Relaxed structures from a DFT study of the I2 stacking fault on (0001) in a random wurtzite Al0.917Y0.083N alloy

They can include metastable forms and reference structures, such as a clean host or a free molecule. Learned potentials proposed many of the starting structures, and made any amorphous part.

The alloy (Al66N72Y6), relaxed in r2SCAN:
144
Lattice="9.5096 -5.4904 0 0 10.9807 0 1.5849 -0.9151 15.1817" pbc="T T T"
Al 7.932 0.836 0.246
Al 1.605 0.93 0.25
Al 4.741 0.908 0.217
Y 6.351 3.649 0.192
Al 3.103 3.674 0.245
Al 0.058 9.194 0.229
Al 8.007 -4.551 0.326
Al 6.378 -1.888 0.259
Al 9.515 -1.843 0.273
Al 1.543 6.396 0.263
Al 4.666 6.421 0.296
Al 3.101 9.111 0.251
N 6.519 -1.987 2.097
N 4.791 1.187 2.085
N 3.203 3.695 2.141
N 9.465 3.714 2.13
N 2.922 9.017 2.122
N 7.988 -4.597 2.236
N 9.551 -1.832 2.199
N 1.616 0.946 2.164
N 7.924 0.896 2.184
N 1.526 6.365 2.185
N 4.713 6.393 2.218
N 6.397 3.706 2.398
Al 7.926 -0.977 2.729
Y 4.741 -0.913 2.742
Al 9.498 1.908 2.707
Al 1.641 4.548 2.736
Al 9.542 -3.645 2.811
Al 3.185 1.906 2.76
Al 6.383 1.876 2.843
Al 4.777 4.574 2.836
Al 6.364 7.245 2.769
Al 3.089 7.265 2.795
Al 1.516 10.098 2.754
Al 7.96 4.606 2.879
N 7.653 -1.055 4.613
N 9.52 2.117 4.602
N 1.814 4.457 4.623
N 9.517 -3.61 4.735
N 1.59 -0.794 4.665
N 3.219 1.817 4.694
N 4.843 4.539 4.735
N 3.135 7.308 4.73
N 6.284 7.263 4.738
N 6.378 1.789 4.762
N 7.949 4.646 4.804
N 4.683 -0.934 4.947
Y 9.47 0 5.194
Al 7.851 -2.792 5.318
Al 1.652 2.723 5.32
Al 4.789 2.718 5.33
Al 7.937 2.813 5.335
Al 3.279 5.431 5.275
Al 1.594 8.39 5.263
Al 9.531 -5.428 5.357
Al 3.149 0.041 5.377
Al 6.27 -0.035 5.404
Al 6.356 5.479 5.397
Al 4.718 8.21 5.379
N 3.385 5.344 7.138
N 4.782 2.686 7.242
N 1.586 8.523 7.152
N 9.531 -5.424 7.278
N 7.895 -2.753 7.251
N 6.314 -0.012 7.317
N 3.166 0.076 7.282
N 7.966 2.715 7.253
N 1.598 2.774 7.253
N 4.726 8.235 7.281
N 9.328 -0.095 7.371
N 6.391 5.471 7.422
Al 4.739 6.418 7.83
Al 8.003 -4.521 7.897
Al 9.483 -1.867 7.898
Al 6.318 -1.842 7.882
Al 3.168 -1.726 7.866
Al 4.752 0.901 7.895
Al 7.866 0.891 7.948
Al 1.611 0.964 7.882
Al 6.363 3.538 7.853
Al 3.235 3.619 7.855
Al 9.501 3.732 7.856
Y 1.651 6.456 7.89
N 6.341 3.331 9.721
N 4.434 6.545 9.685
N 8.163 -4.431 9.814
N 6.312 -1.855 9.786
N 3.114 -1.786 9.79
N 9.559 -1.803 9.799
N 4.734 0.853 9.794
N 1.664 0.956 9.769
N 9.495 3.644 9.781
N 3.191 3.677 9.789
N 7.915 0.858 9.866
N 1.525 6.427 10.053
Y 6.271 5.46 10.18
Al 9.649 -5.487 10.334
Al 7.966 -2.633 10.386
Al 3.17 0.004 10.406
Al 6.309 -0.027 10.407
Al 4.722 2.648 10.389
Al 7.942 2.668 10.436
Al 1.6 2.753 10.395
Al 4.677 8.278 10.384
Al 9.492 -0.018 10.453
Al 3.092 5.492 10.481
Al 1.579 8.263 10.466
N 9.783 -5.608 12.185
N 7.916 -2.478 12.266
N 3.218 -0.014 12.315
N 6.296 0.013 12.312
N 9.524 0.01 12.342
N 1.573 2.732 12.312
N 4.687 2.695 12.292
N 6.103 5.386 12.343
N 1.648 8.214 12.347
N 4.757 8.223 12.318
N 7.928 2.755 12.402
N 3.122 5.457 12.371
Y 7.964 -4.596 12.847
Al 3.193 -1.82 12.925
Al 6.309 -1.784 12.942
Al 9.534 -1.779 12.926
Al 7.919 0.84 12.878
Al 1.671 0.899 12.913
Al 4.747 0.91 12.913
Al 3.143 3.641 12.934
Al 6.214 3.63 12.909
Al 9.628 3.659 12.889
Al 1.571 6.405 12.918
Al 4.666 6.387 12.954
N 7.936 0.64 14.729
N 9.734 3.808 14.748
N 9.534 -1.891 14.833
N 3.208 -1.798 14.821
N 1.62 0.943 14.839
N 4.755 0.929 14.816
N 3.116 3.66 14.845
N 6.107 3.764 14.774
N 6.315 -1.887 14.919
N 1.557 6.42 14.856
N 4.689 6.412 14.851
N 7.923 6.327 15.034

The alloy (Al66N72Y6), relaxed in r2SCAN:
144
Lattice="9.5096 -5.4904 0 0 10.9807 0 -1.5849 -0.9151 15.1708" pbc="T T T"
Al 4.737 0.928 0.225
Y 6.337 3.669 0.157
Al 3.068 9.091 0.243
Al 8.016 -4.543 0.323
Al 6.412 -1.87 0.3
Al 7.929 0.84 0.253
Al 1.608 0.915 0.262
Al 0.029 3.638 0.253
Al 3.093 3.688 0.274
Al 1.536 6.392 0.273
Al 4.663 6.439 0.316
Al 0.049 9.17 0.26
N 4.787 1.209 2.096
N 0.101 3.619 2.146
N 2.857 8.97 2.104
N 8.003 -4.574 2.216
N 6.574 -1.921 2.166
N 1.635 0.895 2.182
N 7.898 0.907 2.185
N 3.184 3.712 2.185
N 1.514 6.349 2.19
N 4.713 6.445 2.237
N -0.078 9.145 2.178
N 6.348 3.794 2.347
Y 4.67 -0.936 2.616
Al 8.066 -0.961 2.74
Al 6.395 -3.691 2.772
Al 1.483 -0.942 2.788
Al 0.06 1.826 2.794
Al 3.182 1.907 2.779
Al 6.366 1.968 2.792
Al 1.615 4.557 2.783
Al 7.939 4.632 2.837
Al 3.065 7.249 2.82
Al -0.035 7.317 2.775
Al 4.739 4.63 2.862
N 8.184 -1.043 4.621
N 6.344 -3.635 4.723
N 1.517 -0.92 4.71
N 0.064 1.815 4.71
N 3.208 1.815 4.715
N 6.365 2.07 4.679
N 1.696 4.534 4.693
N 7.951 4.683 4.727
N -0.022 7.319 4.714
N 4.487 -1.072 4.797
N 4.75 4.63 4.791
N 3.105 7.257 4.761
Al 0.133 5.438 5.249
Al 7.997 -2.784 5.307
Al 0.009 0.034 5.342
Y 6.334 -0.042 5.272
Al 1.626 2.727 5.319
Al 4.766 2.799 5.336
Al 7.949 2.884 5.297
Al 1.553 8.244 5.321
Al 4.687 -2.825 5.363
Al 3.074 -0.018 5.365
Al 3.181 5.473 5.403
Al 6.355 5.528 5.351
N 0.234 5.349 7.112
N 7.939 -2.72 7.246
N 1.618 2.694 7.234
N 7.935 3.019 7.182
N 1.562 8.271 7.234
N 4.734 -2.777 7.287
N 3.122 -0.001 7.292
N 0.022 0.065 7.251
N 4.791 2.711 7.256
N 6.36 5.54 7.277
N 6.168 -0.1 7.438
N 3.223 5.472 7.425
Al 0.07 3.624 7.838
Al 1.577 6.442 7.802
Al 7.96 -4.541 7.86
Al 6.316 -1.884 7.922
Al 3.156 -1.831 7.867
Al 1.582 0.91 7.891
Al 4.685 0.889 7.95
Y 8.013 0.956 7.908
Al 3.194 3.541 7.854
Al 6.331 3.718 7.863
Al 4.839 6.443 7.913
Al 0.006 9.257 7.865
N 3.17 3.337 9.722
N 1.251 6.562 9.658
N 8.005 -4.541 9.754
N 3.139 -1.852 9.779
N 6.387 -1.814 9.816
N 1.561 0.858 9.791
N 6.321 3.641 9.786
N 0.02 3.682 9.776
N 4.988 6.539 9.829
N -0.054 9.199 9.788
N 4.731 0.859 9.872
N 7.861 0.938 10.062
Y 3.086 5.467 10.172
Al 6.479 5.49 10.336
Al 7.942 -2.742 10.39
Al 4.789 -2.637 10.39
Al 0.001 0.005 10.403
Al 3.131 -0.027 10.412
Al 6.316 -0.02 10.445
Al 1.551 2.652 10.383
Al 4.766 2.671 10.441
Al 1.506 8.285 10.383
Al 7.917 2.775 10.462
Al -0.079 5.496 10.474
N 6.613 5.376 12.187
N 7.916 -2.761 12.305
N 4.739 -2.479 12.273
N 0.051 -0.015 12.31
N 3.119 0.01 12.32
N 6.349 0.009 12.336
N 1.517 2.696 12.284
N 7.986 2.724 12.34
N 2.932 5.392 12.335
N 1.587 8.225 12.321
N 4.754 2.759 12.412
N -0.047 5.459 12.358
Al 8.015 -4.593 12.906
Al 6.364 -1.779 12.919
Al 4.747 0.837 12.874
Al 1.572 0.915 12.916
Al 7.908 0.914 12.908
Al -0.024 3.644 12.923
Al 3.032 3.639 12.906
Al 6.465 3.661 12.888
Al 1.492 6.385 12.948
Y 4.792 6.386 12.854
Al 0.015 9.16 12.921
Al 3.136 -1.785 12.957
N 4.762 0.64 14.725
N 6.377 -1.889 14.827
N -1.538 0.934 14.821
N 1.579 0.94 14.822
N 7.893 0.924 14.844
N -0.047 3.667 14.824
N 2.919 3.784 14.775
N 6.573 3.809 14.75
N 1.513 6.404 14.837
N 0.021 9.175 14.815
N 3.138 -1.888 14.96
N 4.757 6.351 15.052

The alloy (Al66N72Y6), relaxed in r2SCAN:
144
Lattice="9.5096 -5.4904 0 0 10.9807 0 0 1.8301 15.1734" pbc="T T T"
Al 7.93 0.843 0.248
Al 4.712 0.902 0.186
Y 6.343 3.652 0.217
Al 1.567 6.391 0.238
Al 8.007 -4.528 0.3
Al 6.39 -1.855 0.301
Al 1.594 0.921 0.254
Al 0.008 3.664 0.266
Al 3.088 3.681 0.27
Al 4.685 6.429 0.292
Al 3.113 9.115 0.259
Al 0.06 9.175 0.257
N 4.707 1.176 2.025
N 1.593 6.355 2.133
N 2.946 9.016 2.136
N 6.548 -1.91 2.169
N 1.585 0.912 2.173
N 7.909 0.92 2.186
N 0.047 3.682 2.179
N 3.166 3.706 2.191
N 9.462 3.656 2.184
N 4.766 6.388 2.209
N 7.987 6.425 2.185
N 6.393 3.687 2.449
Al 0.051 7.29 2.706
Y 4.729 -0.884 2.806
Al 7.996 -0.909 2.808
Al 6.279 1.827 2.768
Al 0.026 1.873 2.776
Al 3.13 1.898 2.759
Al 1.599 4.585 2.788
Al 7.966 4.665 2.819
Al 3.15 7.249 2.773
Al 6.39 7.292 2.774
Al 1.512 10.054 2.786
Al 4.757 4.579 2.867
N 6.044 1.596 4.629
N 0.223 7.207 4.602
N 7.927 -0.878 4.744
N 3.103 1.807 4.696
N 0.017 1.942 4.676
N 1.629 4.566 4.709
N 7.971 4.858 4.695
N 3.268 7.265 4.689
N 6.34 7.363 4.743
N 1.563 10.068 4.724
N 4.777 4.544 4.774
N 4.681 -1 5.028
Y 7.855 2.716 5.166
Al 1.703 8.179 5.242
Al 7.935 -2.709 5.33
Al 4.665 2.687 5.334
Al 1.586 2.776 5.32
Al 0.065 5.47 5.32
Al 3.196 5.462 5.337
Al 6.352 5.547 5.342
Al 0.029 11.14 5.302
Al 6.28 -0.08 5.423
Al 3.116 0.006 5.397
Al 4.767 8.174 5.451
N 1.818 8.095 7.109
N 1.601 2.808 7.235
N 3.199 5.434 7.247
N 0.008 11.269 7.184
N 7.94 -2.691 7.262
N 3.119 0.047 7.291
N 6.33 -0.012 7.324
N 7.737 2.638 7.348
N 4.714 2.72 7.264
N 0.02 5.522 7.252
N 6.376 5.456 7.259
N 4.813 8.185 7.468
Al 1.658 6.372 7.847
Al 3.161 9.182 7.814
Al 6.425 -1.792 7.923
Al 4.732 0.91 7.886
Al 7.912 0.88 7.913
Al 1.575 1.03 7.888
Al 3.168 3.642 7.876
Al 6.273 3.624 7.924
Al 0.035 3.698 7.853
Al 4.779 6.268 7.876
Al 7.912 6.469 7.863
Y 0.064 9.188 7.866
N 0.081 3.696 9.75
N 4.757 6.067 9.737
N 2.848 9.302 9.671
N 6.579 -1.693 9.836
N 4.724 0.899 9.787
N 7.983 0.948 9.804
N 1.525 0.968 9.802
N 3.148 3.596 9.78
N 6.327 3.599 9.85
N 1.609 6.429 9.78
N 7.905 6.391 9.786
N 9.448 3.686 10.034
Y 4.679 8.201 10.175
Al 8.068 -2.745 10.343
Al 3.09 0.05 10.381
Al 6.384 0.118 10.376
Al 4.722 2.722 10.408
Al 7.907 2.732 10.449
Al 1.586 2.752 10.406
Al 3.136 5.391 10.383
Al 6.358 5.409 10.438
Al 0.02 5.498 10.384
Al 9.501 5.518 10.46
Al 1.507 8.247 10.47
N 8.199 -2.861 12.196
N 3.173 -0.008 12.312
N 9.498 -0.011 12.3
N 6.333 0.281 12.251
N 1.632 2.733 12.312
N 4.708 2.767 12.315
N 7.938 2.765 12.338
N 3.103 5.443 12.282
N 4.523 8.132 12.345
N 0.061 10.961 12.344
N 6.345 5.501 12.407
N 1.54 8.21 12.361
Y 6.378 -1.831 12.838
Al 1.606 0.924 12.923
Al 4.726 0.963 12.933
Al 7.949 0.973 12.916
Al 6.333 3.592 12.881
Al 0.089 3.652 12.909
Al 3.153 3.664 12.91
Al 9.498 3.664 12.915
Al 1.56 6.389 12.918
Al 4.628 6.375 12.909
Al 8.044 6.403 12.897
Al 3.088 9.139 12.945
N 6.342 3.394 14.733
N 1.619 0.937 14.825
N 7.95 0.867 14.823
N 0.04 3.699 14.827
N 3.146 3.685 14.807
N 1.535 6.407 14.819
N 4.519 6.507 14.782
N 8.15 6.548 14.766
N 3.122 9.165 14.839
N 4.734 0.857 14.904
N 9.488 3.67 14.852
N 6.343 9.112 15.033

The alloy (Al66N72Y6), relaxed in r2SCAN:
144
Lattice="9.5096 -5.4904 0 0 10.9807 0 -1.5849 0.9151 15.1674" pbc="T T T"
Al 4.724 0.916 0.214
Y 6.336 3.674 0.193
Al 3.108 9.112 0.244
Al 8.011 -4.55 0.328
Al 6.384 -1.88 0.282
Al 7.928 0.84 0.311
Al 1.602 0.921 0.257
Al 0.019 3.638 0.266
Al 3.077 3.686 0.274
Al 1.555 6.392 0.259
Al 4.664 6.439 0.299
Al 0.06 9.183 0.256
N 6.529 -1.969 2.129
N 4.737 1.205 2.066
N 2.941 9.017 2.105
N 7.986 -4.608 2.232
N 1.613 0.915 2.168
N 0.07 3.612 2.169
N 3.135 3.719 2.19
N 1.56 6.366 2.165
N 4.713 6.432 2.208
N -0.043 9.178 2.17
N 7.902 0.901 2.31
N 6.328 3.769 2.399
Y 4.741 -0.889 2.735
Al 0.056 7.366 2.743
Al 8 -1.052 2.758
Al 0.038 1.805 2.811
Al 3.146 1.916 2.774
Al 6.267 1.948 2.824
Al 1.566 4.585 2.798
Al 4.692 4.635 2.836
Al 3.105 7.289 2.801
Al 6.377 7.251 2.774
Al 1.547 10.067 2.761
Al 7.941 4.593 2.863
N 7.947 -1.253 4.618
N 0.244 7.475 4.621
N 1.691 -0.859 4.658
N 0.038 1.758 4.723
N 3.141 1.851 4.694
N 6.101 1.963 4.693
N 1.551 4.599 4.716
N 4.644 4.657 4.719
N 6.327 7.247 4.715
N 3.206 7.362 4.725
N 7.937 4.562 4.761
N 4.801 -0.9 4.941
Y 7.94 0.856 5.146
Al 0.113 9.246 5.236
Al 1.621 0.912 5.313
Al 0.038 3.563 5.318
Al 3.132 3.667 5.299
Al 6.219 3.757 5.262
Al 1.651 6.44 5.317
Al 4.732 6.434 5.339
Al 7.934 6.386 5.329
Al 6.359 -1.935 5.353
Al 3.196 -1.817 5.382
Al 4.69 0.957 5.399
N 0.204 9.33 7.092
N 1.635 0.931 7.239
N 0.049 3.616 7.239
N 3.126 3.621 7.2
N 6.095 3.806 7.169
N 6.393 -1.867 7.258
N 3.213 -1.834 7.319
N 7.958 0.691 7.342
N 4.765 0.929 7.311
N 1.603 6.417 7.268
N 7.92 6.407 7.256
N 4.708 6.465 7.294
Al 0.047 0.069 7.836
Al 3.172 5.402 7.811
Al 1.571 8.303 7.794
Al 4.83 -2.697 7.877
Al 7.975 -2.745 7.857
Al 6.347 -0.056 7.897
Al 3.179 0.003 7.89
Al 1.601 2.717 7.858
Al 4.689 2.763 7.876
Y 7.93 2.81 7.856
Al 0.049 5.421 7.899
Al 6.28 5.545 7.86
N 3.178 5.171 9.703
N 1.269 8.376 9.671
N 8.015 -2.714 9.757
N 4.992 -2.605 9.821
N -0.047 0.035 9.773
N 3.145 -0.018 9.798
N 6.38 0.036 9.804
N 1.583 2.675 9.773
N 4.759 2.689 9.822
N 0.039 5.487 9.826
N 6.33 5.476 9.789
N 7.855 2.768 10.037
Y 3.093 7.291 10.177
Al 6.485 -3.658 10.344
Al 7.941 -0.91 10.401
Al 4.799 -0.803 10.399
Al 0.015 1.827 10.399
Al 3.155 1.806 10.411
Al 1.57 4.469 10.393
Al 4.773 4.498 10.429
Al 1.51 10.106 10.39
Al 6.322 1.815 10.469
Al 7.922 4.598 10.462
Al -0.085 7.325 10.462
N 6.617 -3.78 12.193
N 7.906 -0.931 12.316
N 4.752 -0.647 12.279
N 0.056 1.813 12.307
N 3.137 1.852 12.32
N 1.524 4.52 12.291
N 7.991 4.549 12.347
N 2.931 7.212 12.325
N 1.591 10.056 12.317
N 6.351 1.845 12.353
N 4.757 4.584 12.41
N -0.053 7.292 12.36
Y 4.795 -2.767 12.838
Al 8.016 -2.764 12.907
Al 0.023 0.008 12.921
Al 3.144 0.048 12.94
Al 6.365 0.056 12.941
Al 1.577 2.743 12.913
Al 4.755 2.675 12.9
Al 7.91 2.743 12.927
Al -0.025 5.472 12.914
Al 3.037 5.459 12.908
Al 6.464 5.485 12.889
Al 1.492 8.218 12.935
N 0.035 0.026 14.816
N 4.77 2.479 14.758
N -1.547 2.765 14.824
N 1.572 2.771 14.813
N -0.058 5.495 14.82
N 2.916 5.604 14.778
N 6.57 5.631 14.753
N 1.522 8.248 14.825
N 3.15 -0.05 14.913
N 6.369 -0.048 14.854
N 7.89 2.752 14.875
N 4.759 8.168 15.027

The alloy (Al66N72Y6), relaxed in r2SCAN:
144
Lattice="9.5096 -5.4904 0 0 10.9807 0 0 -1.8301 15.1727" pbc="T T T"
Al 4.72 0.918 0.21
Y 6.337 3.678 0.178
Al 3.104 9.117 0.242
Al 0.061 9.185 0.248
Al 8.011 -4.553 0.32
Al 6.394 -1.879 0.285
Al 7.925 0.841 0.307
Al 1.606 0.916 0.259
Al 0.017 3.642 0.273
Al 3.081 3.687 0.278
Al 1.555 6.392 0.26
Al 4.671 6.433 0.294
N 6.55 -1.97 2.132
N 4.727 1.202 2.063
N 2.933 9.023 2.103
N 7.989 -4.62 2.22
N 1.62 0.898 2.172
N 0.07 3.615 2.18
N 3.146 3.719 2.198
N 9.464 3.682 2.156
N 1.564 6.363 2.168
N 4.733 6.417 2.201
N 7.894 0.903 2.303
N 6.336 3.767 2.381
Y 4.748 -0.899 2.713
Al 0.048 7.364 2.732
Al 6.391 -3.731 2.768
Al 8.004 -1.034 2.781
Al 1.528 -0.932 2.788
Al 0.042 1.791 2.784
Al 3.141 1.915 2.781
Al 6.255 1.954 2.807
Al 1.576 4.58 2.801
Al 3.129 7.289 2.767
Al 4.714 4.623 2.854
Al 7.946 4.581 2.861
N 0.229 7.467 4.601
N 6.357 -3.723 4.708
N 7.953 -1.207 4.658
N 1.638 -0.898 4.71
N 0.041 1.732 4.671
N 3.12 1.856 4.708
N 6.059 1.979 4.669
N 1.568 4.594 4.722
N 3.263 7.368 4.663
N 7.943 4.546 4.765
N 4.688 4.637 4.758
N 4.798 -0.91 4.91
Y 7.891 0.929 5.17
Al 1.692 6.478 5.22
Al 7.956 -4.601 5.302
Al 1.605 0.895 5.312
Al 0.042 3.519 5.273
Al 3.149 3.678 5.333
Al 6.268 3.735 5.321
Al 4.773 6.43 5.323
Al 0.062 9.19 5.326
Al 6.359 -1.924 5.366
Al 3.194 -1.83 5.363
Al 4.667 0.937 5.365
N 1.77 6.581 7.08
N 7.967 -4.598 7.215
N 1.628 0.868 7.237
N 0.041 3.402 7.159
N 6.375 -1.856 7.293
N 3.194 -1.822 7.274
N 4.707 0.885 7.254
N 3.179 3.673 7.274
N 6.294 3.717 7.29
N 9.501 3.656 7.256
N 4.808 6.421 7.278
N 7.71 1.024 7.372
Al 0.037 0.003 7.84
Al 4.756 2.669 7.829
Al 3.167 5.569 7.771
Al 1.612 8.291 7.85
Al 7.956 -2.804 7.851
Al 4.763 -2.739 7.88
Al 3.171 -0.03 7.876
Al 6.265 -0.016 7.923
Al 1.625 2.671 7.86
Al 7.866 2.799 7.907
Y 0.052 5.475 7.885
Al 6.416 5.546 7.851
N 0.08 0.039 9.746
N 4.757 2.444 9.722
N 2.855 5.638 9.655
N 4.727 -2.757 9.791
N 7.988 -2.689 9.766
N 3.153 -0.062 9.788
N 1.605 2.759 9.794
N 7.904 2.755 9.829
N 6.581 5.65 9.798
N 1.527 8.27 9.784
N 6.321 -0.07 9.861
N 9.445 0.02 10.06
Y 4.687 4.565 10.179
Al 6.394 -3.529 10.375
Al 1.585 -0.914 10.401
Al 4.721 -0.941 10.429
Al 3.143 1.737 10.388
Al 0.016 1.842 10.394
Al 6.349 1.755 10.441
Al 8.063 4.596 10.354
Al 3.092 7.366 10.387
Al 7.904 -0.925 10.478
Al 9.497 1.855 10.468
Al 1.51 4.586 10.473
N 8.193 4.475 12.204
N 9.491 -3.67 12.312
N 6.341 -3.376 12.259
N 1.631 -0.927 12.31
N 4.709 -0.893 12.334
N 3.099 1.783 12.287
N 4.517 4.476 12.326
N 3.177 7.312 12.317
N 7.935 -0.897 12.36
N 6.336 1.84 12.419
N 1.537 4.55 12.368
N 0.062 7.299 12.352
Y 6.375 5.489 12.843
Al 4.73 -2.695 12.942
Al 7.952 -2.684 12.942
Al 6.335 -0.07 12.902
Al 0.088 -0.011 12.917
Al 3.152 0.004 12.916
Al 9.495 0.002 12.929
Al 1.558 2.731 12.924
Al 4.618 2.718 12.904
Al 8.045 2.749 12.886
Al 3.08 5.477 12.945
Al 1.605 8.247 12.92
N 8.157 2.889 14.748
N 1.621 -2.718 14.811
N 6.352 -0.266 14.762
N 0.041 0.024 14.836
N 3.153 0.029 14.816
N 1.527 2.749 14.829
N 4.497 2.86 14.773
N 3.11 5.503 14.835
N 4.739 -2.798 14.918
N 7.956 -2.793 14.853
N 9.476 0.006 14.877
N 6.346 5.426 15.029

The alloy (Al66N72Y6), relaxed in r2SCAN:
144
Lattice="9.5096 -5.4904 0 0 10.9807 0 1.5849 0.9151 15.1721" pbc="T T T"
Al 4.724 0.926 0.202
Y 6.335 3.676 0.177
Al 8.012 -4.548 0.322
Al 6.401 -1.88 0.278
Al 9.527 -1.851 0.267
Al 7.932 0.841 0.301
Al 1.602 0.921 0.264
Al 3.083 3.685 0.272
Al 1.554 6.393 0.266
Al 4.667 6.437 0.302
Al 3.1 9.113 0.253
Al 0.058 9.182 0.257
N 6.56 -1.967 2.124
N 4.737 1.217 2.05
N 2.927 9.021 2.127
N 9.575 -1.876 2.17
N 1.611 0.909 2.18
N 3.152 3.714 2.185
N 9.456 3.68 2.169
N 1.557 6.361 2.173
N 4.721 6.427 2.214
N 7.988 6.378 2.221
N 7.907 0.903 2.289
N 6.334 3.764 2.377
Y 4.762 -0.885 2.671
Al 9.544 -3.683 2.809
Al 8.008 -1.023 2.777
Al 3.148 1.912 2.78
Al 6.281 1.94 2.802
Al 9.557 1.87 2.755
Al 1.578 4.565 2.775
Al 4.711 4.622 2.845
Al 7.933 4.601 2.843
Al 3.108 7.283 2.799
Al 6.385 7.26 2.771
Al 1.518 10.059 2.785
N 9.748 1.974 4.641
N 9.53 -3.723 4.721
N 7.957 -1.197 4.65
N 3.132 1.834 4.708
N 6.106 1.951 4.658
N 1.58 4.545 4.671
N 4.687 4.632 4.745
N 7.908 4.598 4.73
N 3.207 7.347 4.721
N 6.33 7.275 4.712
N 1.608 10.1 4.703
N 4.83 -0.887 4.858
Y 7.93 0.908 5.25
Al 9.558 -1.917 5.298
Al 1.59 0.907 5.325
Al 3.159 3.657 5.317
Al 6.272 3.714 5.271
Al 9.509 3.743 5.286
Al 1.658 6.363 5.261
Al 4.751 6.425 5.33
Al 7.92 6.411 5.331
Al 3.206 9.196 5.283
Al 6.363 -1.91 5.353
Al 4.698 0.947 5.368
N 1.611 6.148 7.148
N 3.316 9.309 7.14
N 9.554 -1.864 7.216
N 3.207 3.618 7.234
N 6.301 3.625 7.194
N 9.28 3.78 7.182
N 6.396 -1.841 7.306
N 1.574 0.91 7.256
N 4.78 0.937 7.279
N 4.765 6.428 7.277
N 7.886 6.454 7.284
N 7.945 0.901 7.473
Al 1.628 2.741 7.844
Al 6.339 5.409 7.809
Y 1.57 8.222 7.846
Al 4.733 8.311 7.8
Al 8.008 -2.703 7.861
Al 9.543 -0.072 7.891
Al 6.333 -0.007 7.927
Al 3.193 0.056 7.866
Al 4.764 2.73 7.862
Al 7.853 2.761 7.917
Al 3.204 5.424 7.853
Al 9.454 5.529 7.864
N 1.676 2.777 9.747
N 6.346 5.185 9.702
N 4.449 8.383 9.682
N 8.177 -2.595 9.804
N 3.119 0.037 9.795
N 6.302 -0.023 9.829
N 9.589 0.041 9.798
N 4.751 2.688 9.778
N 3.192 5.502 9.789
N 9.496 5.477 9.792
N 7.925 2.703 9.856
N 1.519 8.255 10.032
Y 6.277 7.307 10.177
Al 9.659 -3.655 10.342
Al 4.675 -0.873 10.414
Al 7.983 -0.792 10.387
Al 3.185 1.831 10.402
Al 6.319 1.809 10.423
Al 4.733 4.485 10.381
Al 7.937 4.511 10.442
Al 1.614 4.578 10.405
Al 9.496 1.819 10.475
Al 3.091 7.331 10.463
Al 1.58 10.084 10.46
N 9.789 -3.774 12.192
N 4.76 -0.923 12.337
N 7.929 -0.639 12.271
N 3.225 1.816 12.31
N 6.303 1.854 12.33
N 4.69 4.53 12.283
N 1.575 4.56 12.317
N 6.104 7.222 12.326
N 1.65 10.04 12.347
N 9.526 1.848 12.355
N 7.925 4.593 12.418
N 3.121 7.293 12.362
Y 7.969 -2.758 12.841
Al 3.19 0.011 12.928
Al 6.317 0.049 12.946
Al 9.542 0.058 12.938
Al 1.679 2.728 12.912
Al 7.926 2.677 12.896
Al 4.743 2.75 12.911
Al 3.147 5.476 12.924
Al 6.205 5.467 12.906
Al 9.637 5.49 12.89
Al 1.574 8.236 12.931
Al 4.664 8.221 12.947
N 3.202 0.027 14.824
N 9.545 -0.047 14.846
N 7.943 2.479 14.753
N 1.625 2.767 14.829
N 4.738 2.774 14.811
N 3.114 5.496 14.829
N 6.083 5.609 14.774
N 9.743 5.634 14.753
N 4.692 8.248 14.84
N 6.322 -0.052 14.929
N 1.555 8.243 14.874
N 7.929 8.169 15.029
